Relaxed crystal structures

BaSrCuSi (R3m), relaxed in r2SCAN+rVV10:
{"group": "R3m", "cell": {"a": 4.263, "c": 25.397}, "sites": [["Ba", "3a", 0, 0, 0], ["Sr", "3a", 0, 0, 0.1684], ["Cu", "3a", 0, 0, 0.422], ["Si", "3a", 0, 0, 0.7543]]}

Ni8Ru (I4/mmm), relaxed in r2SCAN+rVV10:
{"group": "I4/mmm", "cell": {"a": 7.446, "c": 3.532}, "sites": [["Ni", "8h", 0.3317, 0.3317, 0], ["Ni", "8i", 0.3357, 0, 0], ["Ru", "2a", 0, 0, 0]]}

Ni8Ru (I4/mmm), relaxed in LDA:
{"group": "I4/mmm", "cell": {"a": 7.353, "c": 3.467}, "sites": [["Ni", "8h", 0.3323, 0.3323, 0], ["Ni", "8i", 0.3349, 0, 0], ["Ru", "2a", 0, 0, 0]]}

CaNi3Zn2 (P6/mmm), relaxed in r2SCAN+rVV10:
{"group": "P6/mmm", "cell": {"a": 5.089, "c": 3.842}, "sites": [["Ca", "1a", 0, 0, 0], ["Ni", "3g", 0.5, 0, 0.5], ["Zn", "2c", "1/3", "2/3", 0]]}

CaNi3Zn2 (Cmmm), relaxed in r2SCAN+rVV10:
{"group": "Cmmm", "cell": {"a": 5.135, "b": 8.493, "c": 3.948}, "sites": [["Ca", "2a", 0, 0, 0], ["Ni", "4i", 0, 0.3427, 0], ["Ni", "2c", 0.5, 0, 0.5], ["Zn", "4f", 0.25, 0.25, 0.5]]}

Na6Ag7 (R-3m), relaxed in r2SCAN+rVV10:
{"group": "R-3m", "cell": {"a": 5.622, "c": 30.632}, "sites": [["Na", "6c", 0, 0, 0.1675], ["Na", "6c", 0, 0, 0.3465], ["Na", "6c", 0, 0, 0.4469], ["Ag", "3a", 0, 0, 0], ["Ag", "18h", 0.1662, 0.8338, 0.7422]]}

Na6Ag7 (R-3m), relaxed in optB88-vdW:
{"group": "R-3m", "cell": {"a": 5.706, "c": 30.579}, "sites": [["Na", "6c", 0, 0, 0.1671], ["Na", "6c", 0, 0, 0.3462], ["Na", "6c", 0, 0, 0.447], ["Ag", "3a", 0, 0, 0], ["Ag", "18h", 0.166, 0.834, 0.7432]]}

Y3Pd2Au3 (P-62m), relaxed in r2SCAN+rVV10:
{"group": "P-62m", "cell": {"a": 7.273, "c": 3.654}, "sites": [["Y", "3f", 0.3904, 0, 0], ["Pd", "2d", "1/3", "2/3", 0.5], ["Au", "3g", 0.7648, 0, 0.5]]}

Y3Pd2Au3 (P4/mmm), relaxed in r2SCAN+rVV10:
{"group": "P4/mmm", "cell": {"a": 3.631, "c": 12.34}, "sites": [["Y", "1a", 0, 0, 0], ["Au", "2h", 0.5, 0.5, 0.1228], ["Pd", "2g", 0, 0, 0.2447], ["Y", "2h", 0.5, 0.5, 0.3586], ["Au", "1b", 0, 0, 0.5]]}
